Relaxed structures from a DFT study of Cu on B's site in free-standing monolayer h-BN

They can include metastable forms and reference structures, such as a clean host or a free molecule. Learned potentials proposed many of the starting structures, and made any amorphous part.

A slab (B80CuN81, charge +2), relaxed in r2SCAN+rVV10:
162
Lattice="22.4948 0 0 -11.2474 19.4811 0 0 0 16" pbc="T T F"
Cu 0 0.001 7.114
N -0.002 1.668 7.814
N -9.809 18.646 7.82
N 9.811 18.65 7.825
B 19.946 -0.001 8.217
B -1.273 2.215 8.217
B 1.272 2.213 8.214
B -9.968 17.27 8.219
B 9.971 17.272 8.22
B -8.698 19.478 8.214
N 2.5 1.444 8.285
N 19.993 1.446 8.289
N 11.248 16.59 8.293
B 3.75 2.165 8.495
B 18.744 2.166 8.5
N -1.258 3.63 8.483
N 1.257 3.629 8.48
B 0 4.347 8.54
B 11.248 15.148 8.506
N -8.733 16.576 8.48
N 8.735 16.577 8.476
B -7.483 17.307 8.534
B 7.484 17.308 8.531
N -7.477 18.755 8.474
N 7.478 18.756 8.473
B 5.015 0.003 8.592
B 17.48 0.004 8.593
N 4.998 1.444 8.589
N 17.497 1.444 8.593
N 3.749 3.606 8.593
N 18.745 3.607 8.601
B 2.511 4.342 8.599
B 19.984 4.343 8.605
N 9.999 14.429 8.601
N 12.496 14.429 8.604
B 8.743 15.135 8.599
B 13.753 15.134 8.604
B 6.25 2.167 8.696
B 16.245 2.167 8.7
N 6.248 3.607 8.728
N 16.247 3.607 8.735
B 5.002 4.329 8.699
B 17.493 4.329 8.707
N -2.502 5.776 8.719
N 0 5.775 8.689
N 2.502 5.776 8.713
B -1.254 6.498 8.746
B 1.254 6.498 8.743
N 11.247 12.266 8.741
B 9.999 12.984 8.708
B 12.496 12.984 8.711
N -7.496 14.425 8.717
N 7.497 14.426 8.71
B -6.247 15.146 8.741
B 6.248 15.146 8.734
N -6.247 16.594 8.682
N 6.247 16.594 8.677
B -4.993 17.318 8.734
B 4.994 17.318 8.731
N -4.995 18.76 8.704
N 4.995 18.76 8.704
B 7.502 0.001 8.755
B 9.999 0.001 8.827
B 12.496 0.001 8.827
B 14.992 0.001 8.756
N 7.496 1.444 8.752
N 9.997 1.444 8.821
N 12.498 1.444 8.822
N 14.998 1.444 8.754
B 8.749 2.165 8.795
B 11.247 2.165 8.826
B 13.746 2.166 8.797
N 8.747 3.607 8.803
N 11.247 3.608 8.83
N 13.747 3.608 8.807
B 7.499 4.329 8.782
B 9.998 4.329 8.826
B 12.497 4.329 8.828
B 14.996 4.329 8.788
N 4.999 5.77 8.758
N 7.498 5.771 8.806
N 9.998 5.772 8.834
N 12.497 5.772 8.837
N 14.997 5.771 8.813
N 17.496 5.77 8.766
B -3.753 6.497 8.771
B 3.753 6.497 8.763
B 6.25 6.493 8.8
B 8.749 6.493 8.828
B 11.247 6.493 8.84
B 13.746 6.493 8.833
B 16.245 6.493 8.808
N -3.75 7.937 8.824
N -1.251 7.936 8.816
N 1.251 7.936 8.813
N 3.75 7.937 8.816
N 6.249 7.935 8.828
N 8.748 7.936 8.835
N 11.247 7.936 8.839
N 13.746 7.936 8.84
N 16.246 7.936 8.836
B -5.001 8.658 8.844
B -2.501 8.659 8.839
B 0 8.658 8.835
B 2.501 8.659 8.833
B 5.001 8.658 8.836
B 7.499 8.657 8.834
B 9.998 8.657 8.833
B 12.497 8.657 8.835
B 14.996 8.657 8.841
N 7.499 10.101 8.83
N 9.998 10.101 8.813
N 12.497 10.101 8.816
N 14.996 10.101 8.837
B -6.249 10.821 8.843
B 6.25 10.821 8.836
B 8.749 10.821 8.805
B 11.247 10.821 8.794
B 13.746 10.821 8.81
N -6.249 12.264 8.823
N 6.249 12.265 8.815
N 8.75 12.266 8.763
N 13.745 12.266 8.768
B -7.497 12.982 8.771
B -4.999 12.985 8.836
B 5 12.985 8.829
B 7.498 12.982 8.764
N -5 14.43 8.811
N 5.001 14.43 8.804
B -3.749 15.152 8.828
B 3.749 15.152 8.823
N -3.75 16.596 8.805
N 3.75 16.596 8.801
B -2.498 17.318 8.825
B 2.498 17.318 8.823
N -2.499 18.76 8.808
N 0 18.76 8.843
N 2.499 18.76 8.807
N -5 10.101 8.859
N -2.5 10.101 8.868
N 0 10.099 8.869
N 2.5 10.101 8.863
N 5 10.101 8.851
B -3.75 10.822 8.867
B -1.251 10.822 8.878
B 1.251 10.822 8.875
B 3.75 10.822 8.86
N -3.75 12.266 8.867
N -1.25 12.266 8.886
N 1.25 12.266 8.884
N 3.75 12.266 8.86
B -2.5 12.987 8.875
B 0 12.987 8.886
B 2.501 12.987 8.871
N -2.501 14.431 8.865
N 0 14.431 8.881
N 2.501 14.431 8.861
B -1.25 15.153 8.87
B 1.25 15.153 8.868
N -1.25 16.596 8.856
N 1.25 16.596 8.855
B 0 17.317 8.853

A slab (B80CuN81, charge +2, net moment 2 μB), relaxed in r2SCAN+rVV10:
162
Lattice="22.4948 0 0 -11.2474 19.4811 0 0 0 16" pbc="T T F"
Cu 0.009 0.002 7.111
N 0.003 1.655 7.846
N -9.815 18.656 7.856
N 9.819 18.654 7.85
B -1.268 2.212 8.201
B 1.27 2.215 8.203
B -9.967 17.276 8.21
B 9.963 17.275 8.197
B -8.696 19.475 8.21
B 8.697 19.473 8.194
N 2.506 1.448 8.275
N 19.99 1.446 8.266
N 11.247 16.587 8.271
B 3.75 2.166 8.491
B 18.747 2.164 8.492
N -1.258 3.633 8.47
N 1.261 3.635 8.47
B 0 4.345 8.536
B 11.247 15.152 8.494
N -8.732 16.575 8.478
N 8.729 16.571 8.458
B -7.485 17.309 8.541
B 7.484 17.308 8.522
N -7.471 18.756 8.477
N 7.47 18.754 8.457
B 5.015 0.002 8.597
B 17.481 0 8.593
N 5.001 1.445 8.591
N 17.496 1.444 8.593
N 3.752 3.609 8.591
N 18.746 3.607 8.598
B -2.507 4.341 8.603
B 2.51 4.343 8.596
N 9.998 14.429 8.593
N 12.496 14.43 8.599
B -8.742 15.139 8.604
B 8.74 15.138 8.592
B 6.249 2.166 8.697
B 16.248 2.165 8.7
N 6.25 3.608 8.728
N 16.248 3.607 8.731
B 5.001 4.329 8.698
B 17.497 4.327 8.703
N -2.501 5.777 8.721
N 0.001 5.778 8.688
N 2.504 5.779 8.714
B -1.251 6.497 8.745
B 1.252 6.498 8.742
N 11.248 12.266 8.732
B 9.999 12.987 8.701
B 12.496 12.988 8.704
N -7.495 14.426 8.72
N 7.494 14.424 8.711
B -6.247 15.149 8.745
B 6.245 15.148 8.735
N -6.244 16.593 8.69
N 6.243 16.591 8.677
B -4.995 17.317 8.742
B 4.994 17.316 8.734
N -4.992 18.76 8.713
N 4.992 18.759 8.711
B 7.503 0.001 8.767
B 9.999 0.001 8.836
B 12.497 0.001 8.835
B 14.994 0 8.768
N 7.498 1.444 8.76
N 9.998 1.444 8.828
N 12.498 1.444 8.829
N 14.998 1.443 8.762
B 8.748 2.166 8.802
B 11.249 2.165 8.834
B 13.748 2.164 8.804
N 8.749 3.608 8.809
N 11.248 3.608 8.835
N 13.748 3.608 8.811
B 7.499 4.33 8.786
B 9.999 4.329 8.83
B 12.498 4.329 8.831
B 14.998 4.329 8.788
N 5 5.771 8.763
N 7.499 5.772 8.811
N 9.999 5.772 8.837
N 12.498 5.772 8.838
N 14.998 5.771 8.813
N 17.497 5.77 8.767
B -3.751 6.496 8.774
B 3.753 6.497 8.771
B 6.25 6.493 8.805
B 8.749 6.494 8.832
B 11.249 6.494 8.841
B 13.748 6.493 8.833
B 16.247 6.493 8.808
N -3.75 7.937 8.826
N -1.25 7.938 8.816
N 1.251 7.938 8.815
N 3.751 7.938 8.824
N 6.25 7.936 8.834
N 8.749 7.937 8.838
N 11.248 7.937 8.839
N 13.747 7.937 8.839
N 16.247 7.936 8.835
B -4.999 8.658 8.842
B -2.5 8.659 8.84
B 0 8.659 8.836
B 2.501 8.659 8.838
B 5 8.659 8.841
B 7.5 8.658 8.838
B 9.999 8.658 8.833
B 12.498 8.658 8.834
B 14.997 8.658 8.839
N 7.499 10.101 8.834
N 9.999 10.102 8.813
N 12.497 10.102 8.814
N 14.996 10.101 8.835
B -6.249 10.822 8.842
B 6.249 10.822 8.84
B 8.749 10.823 8.807
B 11.248 10.823 8.79
B 13.747 10.823 8.808
N -6.248 12.265 8.824
N 6.248 12.264 8.823
N 8.749 12.266 8.765
N 13.746 12.267 8.766
B -7.497 12.984 8.773
B -4.999 12.986 8.838
B 4.998 12.986 8.836
B 7.497 12.984 8.77
N -4.999 14.43 8.815
N 4.998 14.429 8.809
B -3.749 15.152 8.834
B 3.748 15.151 8.83
N -3.748 16.595 8.812
N 3.748 16.594 8.808
B -2.498 17.317 8.834
B 2.498 17.316 8.833
N -2.498 18.76 8.819
N 2.498 18.76 8.819
N -4.999 10.101 8.856
N -2.5 10.101 8.868
N 0 10.101 8.871
N 2.5 10.101 8.868
N 5 10.101 8.856
B -3.749 10.823 8.866
B -1.25 10.823 8.878
B 1.25 10.823 8.878
B 3.75 10.823 8.866
N -3.749 12.266 8.867
N -1.25 12.266 8.887
N 1.249 12.266 8.887
N 3.749 12.265 8.866
B -2.5 12.987 8.877
B 0 12.987 8.889
B 2.499 12.987 8.876
N -2.5 14.431 8.869
N 0 14.431 8.885
N 2.499 14.43 8.867
B -1.25 15.152 8.875
B 1.249 15.152 8.874
N -1.25 16.595 8.863
N 1.249 16.595 8.863
B 0 17.317 8.861
N 0 18.76 8.85

A slab (B80CuN81, net moment 2 μB), relaxed in r2SCAN+rVV10:
162
Lattice="22.4948 0 0 -11.2474 19.4811 0 0 0 16" pbc="T T F"
Cu -0.001 -0.001 7.09
N 0 1.663 7.797
N -9.807 18.65 7.798
N 9.807 18.649 7.799
N 2.506 1.447 8.227
N 19.989 1.447 8.227
B -1.266 2.216 8.157
B 1.267 2.216 8.157
N 11.247 16.588 8.229
B -9.961 17.275 8.158
B 9.961 17.275 8.159
B -8.694 19.469 8.157
B 8.694 19.469 8.159
N -1.26 3.636 8.44
N 1.261 3.636 8.441
N -8.728 16.571 8.441
N 8.728 16.571 8.444
N -7.468 18.754 8.441
N 7.468 18.754 8.443
B 3.747 2.163 8.461
B 18.748 2.163 8.46
B 0 4.345 8.511
B 11.247 15.154 8.462
B -7.484 17.308 8.511
B 7.485 17.308 8.515
B 5.014 0 8.577
B 17.481 0 8.579
N 5 1.444 8.569
N 17.495 1.444 8.568
N 3.75 3.607 8.57
N 18.744 3.608 8.567
B -2.507 4.342 8.575
B 2.507 4.342 8.578
N 9.998 14.429 8.571
N 12.497 14.429 8.569
B -8.741 15.139 8.576
B 8.741 15.139 8.581
B 6.247 2.165 8.681
B 16.248 2.165 8.679
N 6.248 3.607 8.711
N 16.247 3.607 8.707
B 4.998 4.327 8.682
B 17.497 4.327 8.677
N -2.502 5.778 8.704
N 0 5.779 8.676
N 2.503 5.778 8.708
N 17.496 5.771 8.747
B -1.251 6.497 8.734
B 1.251 6.497 8.737
N 11.247 12.266 8.71
N 13.746 12.267 8.749
B 9.999 12.989 8.682
B 12.496 12.989 8.68
N -7.494 14.424 8.704
N 7.495 14.425 8.711
B -6.246 15.149 8.734
B 6.246 15.149 8.74
N -6.243 16.592 8.675
N 6.243 16.592 8.68
B -4.995 17.316 8.735
B 4.995 17.316 8.739
N -4.992 18.759 8.706
N 4.992 18.759 8.708
B 7.502 0.001 8.763
B 9.998 0.001 8.839
B 12.497 0.001 8.839
B 14.993 0.001 8.764
N 7.497 1.444 8.751
N 9.997 1.444 8.825
N 12.498 1.444 8.825
N 14.998 1.444 8.75
B 8.747 2.165 8.794
B 11.247 2.165 8.827
B 13.748 2.165 8.792
N 8.747 3.608 8.796
N 11.247 3.608 8.822
N 13.747 3.608 8.793
B 7.497 4.329 8.771
B 9.997 4.329 8.816
B 12.498 4.329 8.814
B 14.997 4.329 8.767
N 4.999 5.771 8.754
N 7.498 5.771 8.798
N 9.998 5.772 8.82
N 12.497 5.772 8.818
N 14.997 5.772 8.792
B -3.751 6.496 8.761
B 3.751 6.496 8.767
B 6.248 6.492 8.797
B 8.748 6.493 8.817
B 11.247 6.494 8.822
B 13.747 6.493 8.813
B 16.247 6.492 8.79
N -3.75 7.938 8.821
N -1.25 7.938 8.817
N 1.25 7.938 8.82
N 3.75 7.938 8.829
N 6.249 7.936 8.83
N 8.748 7.937 8.825
N 11.247 7.937 8.82
N 13.747 7.937 8.82
N 16.246 7.936 8.822
B -5 8.658 8.835
B -2.5 8.659 8.841
B 0 8.659 8.843
B 2.5 8.659 8.847
B 5 8.658 8.844
B 7.499 8.658 8.831
B 9.998 8.658 8.817
B 12.497 8.658 8.814
B 14.996 8.658 8.824
N 7.499 10.101 8.83
N 9.998 10.102 8.797
N 12.497 10.102 8.794
N 14.996 10.101 8.822
B -6.249 10.822 8.835
B 6.249 10.822 8.844
B 8.749 10.824 8.797
B 11.247 10.824 8.77
B 13.746 10.824 8.791
N -6.248 12.264 8.821
N 6.248 12.264 8.83
N 8.749 12.267 8.755
B -7.497 12.984 8.761
B -4.999 12.986 8.84
B 4.999 12.987 8.849
B 7.497 12.984 8.768
N -4.998 14.429 8.815
N 4.998 14.429 8.823
B -3.749 15.152 8.841
B 3.749 15.152 8.846
N -3.748 16.595 8.816
N 3.748 16.595 8.821
B -2.499 17.317 8.842
B 2.499 17.317 8.845
N -2.498 18.76 8.824
N 2.498 18.76 8.825
N -4.999 10.101 8.855
N -2.5 10.101 8.877
N 0 10.101 8.886
N 2.5 10.101 8.884
N 4.999 10.101 8.865
B -3.749 10.822 8.872
B -1.25 10.823 8.893
B 1.25 10.823 8.896
B 3.75 10.822 8.88
N -3.749 12.265 8.876
N -1.25 12.266 8.907
N 1.25 12.266 8.91
N 3.749 12.265 8.884
B -2.499 12.987 8.891
B 0 12.987 8.91
B 2.5 12.987 8.897
N -2.499 14.43 8.884
N 0 14.431 8.908
N 2.5 14.43 8.888
B -1.25 15.152 8.892
B 1.25 15.152 8.895
N -1.249 16.595 8.879
N 1.25 16.595 8.881
B 0 17.317 8.875
N 0 18.76 8.859

A slab (B80CuN81), relaxed in r2SCAN+rVV10:
162
Lattice="22.4948 0 0 -11.2474 19.4811 0 0 0 16" pbc="T T F"
N 3.754 7.949 7.192
N 6.254 7.938 7.198
B 2.5 8.668 7.203
B 5.004 8.662 7.176
B 7.505 8.654 7.213
N 2.494 10.109 7.18
N 4.997 10.102 7.156
N 7.5 10.096 7.198
B 1.242 10.829 7.216
B 3.745 10.825 7.164
B 6.247 10.816 7.174
N 1.239 12.272 7.222
N 3.74 12.267 7.175
N 6.24 12.255 7.187
B 2.49 12.99 7.21
B 4.991 12.982 7.195
N 2.488 14.432 7.247
N 4.986 14.424 7.245
N 2.514 5.804 7.325
N 5.008 5.781 7.283
N 7.507 5.772 7.29
N 10.008 5.768 7.342
B 1.257 6.513 7.338
B 3.762 6.512 7.258
B 6.258 6.496 7.252
B 8.758 6.49 7.293
N 8.756 7.932 7.258
N 11.256 7.929 7.346
N 1.249 7.951 7.256
B -0.003 8.668 7.288
B 10.005 8.651 7.296
N -0.008 10.11 7.258
N 10.002 10.093 7.295
B -1.258 10.83 7.303
B 8.75 10.813 7.253
N -1.261 12.273 7.304
N 8.745 12.253 7.283
B -0.011 12.994 7.272
B 7.489 12.967 7.254
N -0.013 14.436 7.298
N 7.478 14.402 7.319
B 3.739 15.15 7.275
B 6.235 15.136 7.328
B 1.239 15.155 7.291
N 1.241 16.598 7.336
N 3.741 16.592 7.345
B 9.993 0.001 7.424
B 12.499 -0.002 7.429
N 10.001 1.444 7.422
B 8.751 2.165 7.419
B 11.256 2.162 7.431
N 6.256 3.614 7.406
N 8.756 3.607 7.379
N 11.259 3.604 7.418
B 5.01 4.341 7.395
B 7.507 4.331 7.354
B 10.008 4.326 7.377
B 12.512 4.322 7.448
N 12.51 5.765 7.424
B 11.259 6.487 7.368
N -3.747 7.935 7.447
N -1.252 7.945 7.361
N 13.756 7.928 7.429
B -4.997 8.657 7.448
B -2.502 8.664 7.385
B 12.505 8.65 7.386
B 15.003 8.652 7.446
N -5.002 10.102 7.424
N -2.506 10.107 7.353
N 12.501 10.094 7.39
N 14.997 10.097 7.439
B -6.252 10.825 7.442
B -3.756 10.829 7.39
B 11.25 10.814 7.362
B 13.747 10.82 7.433
N -3.761 12.274 7.395
N 11.245 12.256 7.414
B -5.011 12.996 7.447
B -2.512 12.995 7.36
B 9.993 12.971 7.398
N -2.515 14.439 7.382
B -3.766 15.161 7.448
B -1.263 15.158 7.353
N -1.263 16.601 7.382
N 6.231 16.576 7.443
B -2.514 17.322 7.436
B -0.009 17.319 7.374
B 2.493 17.316 7.368
B 4.99 17.308 7.436
N -2.509 18.765 7.447
N -0.003 18.762 7.405
N 2.502 18.758 7.429
B 7.487 0.006 7.491
N 7.496 1.448 7.462
N 12.509 1.441 7.455
B 6.248 2.173 7.486
B 13.764 2.157 7.506
N 3.764 3.631 7.518
N 13.764 3.6 7.507
B 2.529 4.378 7.493
N -2.49 5.773 7.545
N 0.007 5.796 7.454
N 15.011 5.761 7.513
B -3.741 6.491 7.52
B -1.247 6.505 7.45
B 13.76 6.484 7.454
B 16.261 6.482 7.518
N 16.254 7.928 7.472
N -6.258 12.271 7.463
N 13.741 12.264 7.475
B 12.489 12.983 7.496
B 14.986 12.993 7.504
N -5.017 14.441 7.483
N 9.984 14.405 7.521
B 8.72 15.101 7.491
N -3.768 16.604 7.476
N 5.003 18.75 7.532
B 3.756 19.475 7.505
N 15.018 1.436 7.558
N 4.997 1.458 7.603
B 16.277 2.15 7.649
N 16.27 3.594 7.632
B 15.017 4.317 7.55
N 17.513 5.756 7.57
N -7.516 14.439 7.575
N 12.482 14.424 7.611
B -6.268 15.164 7.56
N -6.274 16.61 7.616
B -5.02 17.327 7.555
N -5.015 18.77 7.565
B 4.984 0.016 7.655
B 3.756 2.193 7.681
N 1.292 3.695 7.689
B -2.482 4.336 7.7
B 17.523 4.309 7.654
B 0.022 4.372 7.657
B 11.226 15.132 7.686
B 13.725 15.156 7.662
N 8.693 16.514 7.686
B -7.527 17.333 7.738
B 7.472 17.276 7.65
B 6.251 19.462 7.692
N 17.532 1.425 7.757
N -1.225 3.64 7.806
N 18.779 3.584 7.761
N -8.777 16.601 7.791
N 7.481 18.721 7.801
N -7.518 18.781 7.787
N 2.515 1.498 7.942
B 18.801 2.132 7.873
N 11.207 16.554 7.946
B 2.488 0.047 7.974
B 12.45 17.302 7.977
N 20.064 1.402 8.119
B 1.319 2.318 8.084
B 9.897 17.18 8.086
B -1.191 2.236 8.168
N -9.949 18.732 8.151
B 8.714 19.392 8.169
N 0.125 1.792 8.599
N 9.756 18.475 8.603
Cu 22.351 0.082 8.844

A slab (B80CuN81, charge +1, net moment 1 μB), relaxed in r2SCAN+rVV10:
162
Lattice="22.4948 0 0 -11.2474 19.4811 0 0 0 16" pbc="T T F"
Cu 0.005 0 7.074
N 0.005 1.662 7.788
N 9.808 18.646 7.779
N -9.814 18.655 7.809
B -1.267 2.215 8.149
B 9.96 17.272 8.146
B 8.694 19.469 8.142
N 2.507 1.449 8.229
N 19.991 1.445 8.215
B 1.27 2.218 8.155
N 11.245 16.587 8.224
B -9.967 17.275 8.163
B -8.696 19.476 8.165
N -1.259 3.634 8.429
N 1.261 3.637 8.433
N -8.732 16.574 8.437
N 8.727 16.57 8.423
N -7.471 18.756 8.436
N 7.469 18.753 8.419
B 3.749 2.166 8.456
B 18.747 2.163 8.45
B -0.001 4.346 8.502
B 11.245 15.152 8.455
B -7.486 17.309 8.504
B 7.482 17.307 8.492
B 5.015 0.001 8.567
B 17.481 0 8.561
N 5 1.445 8.561
N 17.496 1.443 8.557
N 3.752 3.609 8.564
N 18.746 3.606 8.562
B -2.507 4.34 8.569
B 2.509 4.344 8.572
N 9.998 14.428 8.562
N 12.496 14.429 8.564
B -8.742 15.139 8.57
B 8.74 15.136 8.566
N 7.497 1.444 8.745
N 14.999 1.443 8.744
B 6.249 2.166 8.677
B 16.249 2.164 8.673
N 6.249 3.608 8.712
N 16.248 3.607 8.707
B 5 4.328 8.682
B 17.497 4.327 8.677
N -2.502 5.777 8.702
N 0 5.778 8.671
N 2.503 5.778 8.706
B -1.251 6.497 8.736
B 1.252 6.497 8.738
N 11.247 12.266 8.714
B 9.999 12.988 8.682
B 12.496 12.987 8.681
N -7.496 14.425 8.698
N 7.494 14.424 8.699
B -6.247 15.148 8.729
B 6.246 15.148 8.729
N -6.245 16.593 8.665
N 6.243 16.591 8.66
B -4.995 17.317 8.726
B 4.994 17.315 8.724
N -4.993 18.76 8.694
N 4.993 18.758 8.692
B 7.502 0.001 8.754
B 9.999 0.001 8.837
B 12.497 0 8.836
B 14.993 0 8.754
N 9.998 1.444 8.825
N 12.498 1.443 8.824
B 8.748 2.164 8.793
B 11.248 2.165 8.829
B 13.749 2.165 8.792
N 8.748 3.608 8.801
N 11.248 3.608 8.829
N 13.748 3.607 8.798
B 7.498 4.329 8.777
B 9.999 4.329 8.825
B 12.499 4.328 8.823
B 14.998 4.328 8.772
N 4.999 5.771 8.758
N 7.499 5.772 8.808
N 9.998 5.772 8.835
N 12.498 5.772 8.832
N 14.998 5.771 8.802
N 17.497 5.769 8.751
B -3.751 6.495 8.764
B 3.751 6.497 8.77
B 6.25 6.493 8.806
B 8.749 6.493 8.831
B 11.248 6.493 8.838
B 13.748 6.493 8.827
B 16.247 6.491 8.799
N -3.75 7.937 8.83
N -1.25 7.937 8.825
N 1.25 7.937 8.828
N 3.75 7.937 8.838
N 6.249 7.936 8.843
N 8.749 7.936 8.841
N 11.248 7.937 8.837
N 13.747 7.936 8.836
N 16.246 7.935 8.834
B -4.999 8.658 8.847
B 7.498 8.658 8.845
B 9.999 8.659 8.833
B 12.498 8.657 8.83
B 14.996 8.658 8.838
N 7.499 10.101 8.842
N 9.998 10.102 8.81
N 12.497 10.102 8.807
N 14.996 10.101 8.834
B -6.249 10.821 8.846
B 8.749 10.822 8.806
B 11.247 10.823 8.781
B 13.747 10.823 8.801
N -6.249 12.265 8.825
N 6.248 12.264 8.834
N 8.749 12.266 8.757
N 13.745 12.267 8.752
B -7.498 12.984 8.761
B -4.999 12.987 8.846
B 7.496 12.983 8.767
N -5 14.43 8.816
N 4.998 14.429 8.82
B -3.75 15.152 8.842
B 3.748 15.152 8.845
N -3.749 16.595 8.813
N 3.748 16.595 8.814
B -2.499 17.317 8.84
B 2.499 17.317 8.841
N -2.498 18.76 8.818
N 2.498 18.76 8.819
B -2.5 8.658 8.853
B -0.001 8.658 8.855
B 2.501 8.659 8.858
B 5 8.658 8.856
N -5 10.101 8.868
N -2.5 10.101 8.892
N 0 10.1 8.903
N 2.499 10.101 8.899
N 4.999 10.101 8.878
B -3.751 10.822 8.886
B -1.25 10.823 8.91
B 1.25 10.822 8.913
B 3.749 10.822 8.894
B 6.249 10.822 8.855
N -3.75 12.266 8.888
N -1.251 12.266 8.923
N 1.249 12.266 8.926
N 3.749 12.265 8.896
B -2.5 12.987 8.904
B -0.001 12.987 8.926
B 2.5 12.988 8.909
B 4.999 12.986 8.853
N -2.501 14.431 8.892
N -0.001 14.431 8.919
N 2.499 14.43 8.896
B -1.25 15.153 8.901
B 1.249 15.152 8.902
N -1.25 16.595 8.881
N 1.249 16.595 8.883
B -0.001 17.317 8.877
N 0 18.76 8.858

A slab (B80CuN81, charge +1, net moment 3 μB), relaxed in r2SCAN+rVV10:
162
Lattice="22.4948 0 0 -11.2474 19.4811 0 0 0 16" pbc="T T F"
Cu 0.002 -0.001 7.11
N 0 1.657 7.835
N -9.812 18.651 7.84
N 9.816 18.653 7.844
B -1.267 2.216 8.184
B 1.268 2.216 8.183
B -9.962 17.275 8.19
B 9.964 17.275 8.189
B -8.694 19.47 8.186
B 8.696 19.471 8.186
N 2.507 1.447 8.253
N 19.989 1.447 8.253
N 11.248 16.586 8.259
B 3.749 2.164 8.481
B 18.747 2.164 8.48
N -1.26 3.637 8.457
N 1.261 3.636 8.456
B 0.001 4.346 8.525
B 11.248 15.153 8.487
N -8.728 16.571 8.465
N 8.73 16.571 8.461
B -7.483 17.309 8.532
B 7.485 17.309 8.527
N -7.468 18.755 8.461
N 7.469 18.755 8.458
B 5.015 0.001 8.593
B 17.481 0 8.59
N 5 1.444 8.587
N 17.496 1.444 8.585
N 3.751 3.608 8.585
N 18.745 3.608 8.585
B -2.508 4.343 8.59
B 2.508 4.342 8.589
N 9.999 14.429 8.592
N 12.497 14.429 8.594
B -8.74 15.138 8.599
B 8.741 15.138 8.595
B 6.248 2.165 8.695
B 16.248 2.165 8.693
N 6.249 3.608 8.724
N 16.247 3.608 8.724
B 4.999 4.328 8.693
B 17.496 4.328 8.694
N -2.502 5.779 8.713
N 0.001 5.779 8.681
N 2.503 5.779 8.711
B -1.251 6.498 8.739
B 1.252 6.498 8.737
N 11.248 12.266 8.732
B 9.999 12.988 8.701
B 12.496 12.988 8.703
N -7.494 14.424 8.723
N 7.495 14.424 8.716
B -6.245 15.149 8.747
B 6.246 15.148 8.739
N -6.242 16.592 8.689
N 6.244 16.592 8.682
B -4.994 17.316 8.743
B 4.995 17.316 8.737
N -4.991 18.759 8.716
N 4.992 18.759 8.711
B 7.503 0.001 8.771
B 9.999 0.001 8.838
B 12.497 0.001 8.836
B 14.993 0.001 8.767
N 7.498 1.444 8.761
N 9.998 1.444 8.83
N 12.498 1.444 8.829
N 14.998 1.444 8.759
B 8.748 2.165 8.802
B 11.248 2.165 8.833
B 13.748 2.165 8.801
N 8.748 3.608 8.807
N 11.248 3.608 8.833
N 13.748 3.608 8.807
B 7.499 4.329 8.783
B 9.998 4.329 8.828
B 12.498 4.329 8.828
B 14.998 4.329 8.784
N 4.999 5.771 8.76
N 7.499 5.772 8.808
N 9.998 5.772 8.834
N 12.498 5.772 8.835
N 14.997 5.772 8.81
N 17.496 5.771 8.762
B -3.751 6.497 8.771
B 3.752 6.497 8.768
B 6.249 6.493 8.803
B 8.748 6.494 8.829
B 11.248 6.494 8.838
B 13.747 6.493 8.831
B 16.247 6.493 8.806
N -3.75 7.938 8.826
N -1.25 7.938 8.814
N 1.251 7.938 8.812
N 3.751 7.938 8.822
N 6.249 7.936 8.831
N 8.749 7.937 8.836
N 11.248 7.937 8.837
N 13.747 7.937 8.838
N 16.246 7.936 8.836
B -4.999 8.658 8.843
B -2.5 8.659 8.839
B 0.001 8.66 8.834
B 2.501 8.659 8.836
B 5 8.659 8.838
B 7.499 8.658 8.836
B 9.998 8.658 8.831
B 12.497 8.658 8.833
B 14.997 8.658 8.841
N 7.5 10.101 8.833
N 9.999 10.102 8.813
N 12.497 10.102 8.815
N 14.996 10.101 8.839
B -6.249 10.822 8.847
B 6.25 10.822 8.84
B 8.749 10.823 8.807
B 11.248 10.823 8.79
B 13.747 10.823 8.811
N -6.248 12.264 8.832
N 6.249 12.264 8.824
N 8.75 12.266 8.766
N 13.746 12.266 8.77
B -7.496 12.984 8.779
B -4.998 12.986 8.845
B 4.999 12.986 8.837
B 7.498 12.984 8.772
N -4.997 14.429 8.821
N 4.998 14.429 8.813
B -3.748 15.152 8.84
B 3.749 15.152 8.833
N -3.747 16.595 8.817
N 3.748 16.595 8.811
B -2.498 17.317 8.839
B 2.499 17.317 8.835
N -2.497 18.76 8.824
N 2.498 18.76 8.82
N -4.999 10.101 8.86
N -2.499 10.102 8.87
N 0.001 10.102 8.87
N 2.5 10.102 8.866
N 5 10.101 8.854
B -3.749 10.823 8.871
B -1.249 10.823 8.879
B 1.25 10.823 8.876
B 3.75 10.823 8.864
N -3.749 12.266 8.873
N -1.249 12.266 8.89
N 1.25 12.266 8.887
N 3.75 12.266 8.866
B -2.499 12.987 8.881
B 0.001 12.988 8.89
B 2.5 12.987 8.876
N -2.499 14.43 8.874
N 0.001 14.431 8.887
N 2.5 14.43 8.868
B -1.249 15.152 8.878
B 1.25 15.152 8.876
N -1.249 16.595 8.867
N 1.25 16.595 8.865
B 0.001 17.317 8.864
N 0.001 18.76 8.852
